Relaxed structures: I41md NbAs(001) on P6/mmm YCu5(10-10)

8 cells of NbAs(001) on 5 of YCu5(10-10), with [1-10] along [1-210]; the film is strained by +2.6% and +2.3% in the plane and −2.1% along its normal. The learned potential PET-MAD placed the film on the substrate, for up to three pairs of terminations. DFT then relaxed up to 6 Å on each side of the interface, with the rest of the substrate held and the rest of the film rigid, and the same atoms of each slab alone.

The interface (32 As, 75 Cu, 32 Nb and 15 Y atoms), relaxed in r2SCAN+rVV10:
154
Lattice="0 4.9949 0 -20.0506 0 0 0 0 35.84" pbc="T T F"
Y -16.042 2.497 6.788
Y -12.032 2.497 6.788
Y -8.022 2.497 6.788
Y -4.012 2.497 6.788
Y -0.002 2.497 6.788
Cu -18.05 4.994 6.773
Cu -14.04 4.994 6.773
Cu -10.03 4.994 6.773
Cu -6.019 4.994 6.773
Cu -2.009 4.994 6.773
Cu -16.044 0 8.161
Cu -12.034 0 8.161
Cu -8.024 0 8.161
Cu -4.014 0 8.161
Cu -0.004 0 8.161
Cu -18.048 1.255 8.861
Cu -14.038 1.255 8.861
Cu -10.028 1.255 8.861
Cu -6.018 1.255 8.861
Cu -2.008 1.255 8.861
Cu -18.048 3.736 8.861
Cu -14.038 3.736 8.861
Cu -10.027 3.736 8.861
Cu -6.017 3.736 8.861
Cu -2.007 3.736 8.861
Cu -16.043 2.498 9.587
Cu -12.033 2.498 9.587
Cu -8.022 2.498 9.587
Cu -4.012 2.498 9.587
Cu -0.002 2.498 9.587
Y -16.04 0.003 11.015
Y -12.03 0.003 11.015
Y -8.02 0.003 11.015
Y -4.01 0.003 11.015
Y 0.001 0.003 11.015
Cu -18.047 2.496 11.015
Cu -14.037 2.496 11.015
Cu -10.027 2.496 11.015
Cu -6.016 2.496 11.015
Cu -2.006 2.496 11.015
Cu -16.041 2.497 12.431
Cu -12.03 2.497 12.431
Cu -8.02 2.497 12.431
Cu -4.01 2.497 12.431
Cu 0 2.497 12.431
Cu -18.046 1.249 13.152
Cu -14.036 1.249 13.152
Cu -10.025 1.249 13.152
Cu -6.015 1.249 13.152
Cu -2.005 1.249 13.152
Cu -18.046 3.746 13.152
Cu -14.036 3.746 13.152
Cu -10.025 3.746 13.152
Cu -6.015 3.746 13.152
Cu -2.005 3.746 13.152
Cu -16.035 0.014 13.869
Cu -12.03 0.027 13.883
Cu -8.024 0.001 13.863
Cu -4.011 4.97 13.873
Cu -0.005 4.977 13.871
Y -8.033 2.499 15.231
Cu -14.018 0.143 15.311
Cu -10.039 0.14 15.317
Y -4.031 2.446 15.348
Y -16.007 2.524 15.302
Y -0.034 2.461 15.326
Cu -6.012 4.874 15.3
Cu -2.025 4.859 15.302
Cu -18.047 4.955 15.28
Y -12.018 2.553 15.368
Cu -15.995 0.071 16.929
Cu -0.076 4.902 16.893
Cu -8.035 0.01 16.973
Cu -12.066 0.151 16.955
Cu -3.943 4.85 16.952
Cu -6.028 1.237 17.218
Cu -2.008 1.262 17.184
Cu -10.034 3.737 17.198
Cu -14.038 3.751 17.198
Cu -17.979 1.268 17.274
Cu -18.159 3.74 17.395
Cu -5.938 3.692 17.555
Cu -10.073 1.293 17.733
Cu -14.054 1.336 17.877
Cu -8.003 2.552 17.883
Cu -1.978 3.65 17.94
Cu -16.124 2.786 18.038
Cu -19.99 2.084 18.125
Cu -4.042 2.047 18.181
Cu -12.024 2.955 18.224
Nb -16.912 0.969 19.665
Nb -6.881 1.154 19.683
Nb -14.317 3.663 19.74
Nb -9.412 3.681 19.7
Nb -19.441 3.981 19.715
Nb -4.348 4.008 19.743
Nb -11.918 0.91 19.757
Nb -1.934 1.261 19.754
As -9.401 1.168 20.541
As -16.88 3.548 20.528
As -6.871 3.679 20.53
As -14.413 1.136 20.557
As -19.443 1.399 20.562
As -4.432 1.439 20.616
As -11.851 3.474 20.646
As -1.876 3.787 20.582
Nb -0.612 0.032 22.526
Nb -13.175 2.364 22.549
Nb -8.14 2.441 22.505
Nb -18.16 2.472 22.522
Nb -15.665 4.885 22.513
Nb -10.647 4.909 22.534
Nb -5.635 4.979 22.527
Nb -3.111 2.531 22.551
As -8.14 4.941 23.447
As -18.161 4.962 23.438
As -3.116 0.012 23.456
As -15.675 2.405 23.456
As -10.65 2.413 23.467
As -5.632 2.481 23.463
As -0.602 2.51 23.462
As -13.169 4.887 23.456
Nb -19.418 1.203 25.394
Nb -14.406 1.203 25.394
Nb -9.393 1.203 25.394
Nb -4.38 1.203 25.394
Nb -16.912 3.7 25.394
Nb -11.899 3.7 25.394
Nb -6.887 3.7 25.394
Nb -1.874 3.7 25.394
As -16.911 1.203 26.331
As -11.899 1.203 26.331
As -6.886 1.203 26.331
As -1.873 1.203 26.331
As -19.418 3.701 26.331
As -14.405 3.701 26.331
As -9.392 3.701 26.331
As -4.38 3.701 26.331
Nb -15.661 2.459 28.312
Nb -10.648 2.459 28.312
Nb -5.635 2.459 28.312
Nb -0.623 2.459 28.312
Nb -18.167 4.957 28.312
Nb -13.154 4.957 28.312
Nb -8.142 4.957 28.312
Nb -3.129 4.957 28.312
As -18.169 2.457 29.212
As -13.157 2.457 29.212
As -8.144 2.457 29.212
As -3.132 2.457 29.212
As -15.663 4.955 29.212
As -10.65 4.955 29.212
As -5.638 4.955 29.212
As -0.625 4.955 29.212

The strained slab of I41md NbAs(001) alone (32 As and 32 Nb atoms), relaxed in r2SCAN+rVV10:
64
Lattice="0 4.9949 0 -20.0506 0 0 0 0 24" pbc="T T F"
As -19.476 1.482 6.398
As -6.948 3.925 6.486
As -14.874 1.317 6.992
Nb -19.527 3.987 7.511
Nb -6.926 1.438 7.571
Nb -17.341 1.441 7.781
Nb -14.634 3.81 7.833
Nb -4.939 3.858 8.102
Nb -12.67 1.265 8.315
As -4.47 1.339 8.347
As -9.591 1.519 8.306
As -2.027 4.038 8.32
As -12.066 3.746 8.354
As -17.149 3.932 8.475
Nb -0.592 1.77 8.704
Nb -8.183 4.287 8.713
Nb -10.668 0.003 10.35
Nb -3.123 2.512 10.34
Nb -5.691 0.021 10.375
Nb -8.136 2.253 10.444
Nb -18.236 2.414 10.352
Nb -15.657 4.94 10.387
Nb -13.147 2.598 10.5
Nb -0.634 4.75 10.473
As -13.177 0.098 11.289
As -0.664 2.289 11.341
As -15.672 2.441 11.297
As -10.642 2.463 11.343
As -5.631 2.508 11.303
As -8.192 4.782 11.337
As -18.175 4.935 11.323
As -3.163 4.962 11.331
Nb -19.436 1.182 13.27
Nb -14.424 1.182 13.27
Nb -9.411 1.182 13.27
Nb -4.399 1.182 13.27
Nb -16.93 3.68 13.27
Nb -11.918 3.68 13.27
Nb -6.905 3.68 13.27
Nb -1.892 3.68 13.27
As -16.93 1.183 14.208
As -11.917 1.183 14.208
As -6.904 1.183 14.208
As -1.891 1.183 14.208
As -19.436 3.68 14.208
As -14.423 3.68 14.208
As -9.411 3.68 14.208
As -4.398 3.68 14.208
Nb -15.679 2.439 16.189
Nb -10.666 2.439 16.189
Nb -5.654 2.439 16.189
Nb -0.641 2.439 16.189
Nb -18.185 4.936 16.189
Nb -13.173 4.936 16.189
Nb -8.16 4.936 16.189
Nb -3.147 4.936 16.189
As -18.188 2.437 17.088
As -13.175 2.437 17.088
As -8.162 2.437 17.088
As -3.15 2.437 17.088
As -15.681 4.934 17.088
As -10.669 4.934 17.088
As -5.656 4.934 17.088
As -0.643 4.934 17.088

The interface (32 As, 75 Cu, 32 Nb and 15 Y atoms), relaxed in r2SCAN+rVV10:
154
Lattice="0 4.9949 0 -20.0506 0 0 0 0 35.84" pbc="T T F"
Cu -16.046 0 6.531
Cu -12.036 0 6.531
Cu -8.026 0 6.531
Cu -4.015 0 6.531
Cu -0.005 0 6.531
Cu -18.049 1.204 7.221
Cu -14.039 1.204 7.221
Cu -10.029 1.204 7.221
Cu -6.019 1.204 7.221
Cu -2.009 1.204 7.221
Cu -18.05 3.792 7.221
Cu -14.04 3.792 7.221
Cu -10.03 3.792 7.221
Cu -6.02 3.792 7.221
Cu -2.009 3.792 7.221
Cu -16.044 2.498 7.707
Cu -12.034 2.498 7.707
Cu -8.024 2.498 7.707
Cu -4.014 2.498 7.707
Cu -0.004 2.498 7.707
Y -16.048 0.002 9.251
Y -12.037 0.002 9.251
Y -8.027 0.002 9.251
Y -4.017 0.002 9.251
Y -0.007 0.002 9.251
Cu -18.047 2.499 9.282
Cu -14.037 2.499 9.282
Cu -10.027 2.499 9.282
Cu -6.017 2.499 9.282
Cu -2.007 2.499 9.282
Cu -16.04 2.498 10.72
Cu -12.03 2.498 10.72
Cu -8.02 2.498 10.72
Cu -4.01 2.498 10.72
Cu 0 2.498 10.72
Cu -18.046 1.249 11.413
Cu -14.036 1.249 11.413
Cu -10.025 1.249 11.413
Cu -6.015 1.249 11.413
Cu -2.005 1.249 11.413
Cu -18.046 3.746 11.413
Cu -14.036 3.746 11.413
Cu -10.025 3.746 11.413
Cu -6.015 3.746 11.413
Cu -2.005 3.746 11.413
Cu -16.041 0 12.134
Cu -12.03 0 12.134
Cu -8.02 0 12.134
Cu -4.01 0 12.134
Cu 0 0 12.134
Cu -18.031 4.97 13.521
Cu -6.027 4.965 13.529
Cu -14.004 0.111 13.6
Cu -10.055 0.107 13.599
Y -4.007 2.438 13.566
Y -0.003 2.438 13.568
Y -16.008 2.528 13.571
Y -8.049 2.523 13.568
Cu -2.006 4.863 13.564
Y -12.031 2.6 13.655
Cu -16.015 0.048 14.942
Cu -8.042 0.044 14.943
Cu -20.046 4.894 14.921
Cu -4.016 4.893 14.927
Cu -12.03 0.172 15.055
Cu -18.028 1.248 15.585
Cu -6.029 1.242 15.603
Cu -18.074 3.7 15.613
Cu -5.986 3.692 15.632
Cu -1.999 3.37 15.698
Cu -2.007 0.87 15.778
Cu -14.031 1.536 15.818
Cu -10.035 1.517 15.807
Cu -10.025 4.008 15.845
Cu -14.03 4.03 15.851
Cu -0.055 1.94 16.523
Cu -3.95 1.976 16.514
Cu -16.027 2.816 16.471
Cu -8.032 2.759 16.463
Cu -12.029 2.996 16.667
Y -7.742 0.322 17.727
Y -16.331 0.386 17.74
Cu -5.965 2.448 17.804
Cu -18.089 2.456 17.774
Y -20.046 4.328 17.752
Y -3.978 4.363 17.752
Y -12.041 0.594 17.88
Cu -2.003 1.766 18.177
Cu -14.176 2.998 18.18
Cu -9.871 2.986 18.177
Nb -19.596 1.267 19.917
Nb -4.52 1.279 19.933
Nb -11.986 3.325 19.968
Nb -16.929 3.429 19.953
Nb -7.063 3.445 19.975
Nb -14.496 0.837 20.059
Nb -9.545 0.885 20.06
Nb -1.997 3.796 20.091
As -17.051 0.961 20.721
As -19.488 3.714 20.727
As -12.012 0.849 20.811
As -7.018 0.967 20.756
As -2.041 1.28 20.791
As -14.458 3.35 20.801
As -9.517 3.398 20.822
As -4.549 3.746 20.758
Nb -15.79 2.206 22.744
Nb -5.75 2.32 22.713
Nb -0.715 2.402 22.733
Nb -18.275 4.811 22.742
Nb -10.789 2.192 22.765
Nb -13.283 4.699 22.776
Nb -8.262 4.753 22.763
Nb -3.244 4.864 22.752
As -13.296 2.218 23.689
As -18.278 2.306 23.66
As -8.259 2.259 23.68
As -3.232 2.349 23.674
As -15.793 4.726 23.672
As -10.78 4.714 23.689
As -5.748 4.808 23.673
As -0.719 4.864 23.668
Nb -17.032 1.033 25.615
Nb -12.019 1.033 25.615
Nb -7.006 1.033 25.615
Nb -1.994 1.033 25.615
Nb -19.538 3.53 25.615
Nb -14.525 3.53 25.615
Nb -9.513 3.53 25.615
Nb -4.5 3.53 25.615
As -19.538 1.033 26.553
As -14.525 1.033 26.553
As -9.512 1.033 26.553
As -4.5 1.033 26.553
As -17.031 3.53 26.553
As -12.018 3.53 26.553
As -7.006 3.53 26.553
As -1.993 3.53 26.553
Nb -18.287 2.289 28.533
Nb -13.274 2.289 28.533
Nb -8.261 2.289 28.533
Nb -3.249 2.289 28.533
Nb -15.781 4.786 28.533
Nb -10.768 4.786 28.533
Nb -5.755 4.786 28.533
Nb -0.743 4.786 28.533
As -15.783 2.287 29.433
As -10.77 2.287 29.433
As -5.758 2.287 29.433
As -0.745 2.287 29.433
As -18.289 4.784 29.433
As -13.277 4.784 29.433
As -8.264 4.784 29.433
As -3.251 4.784 29.433
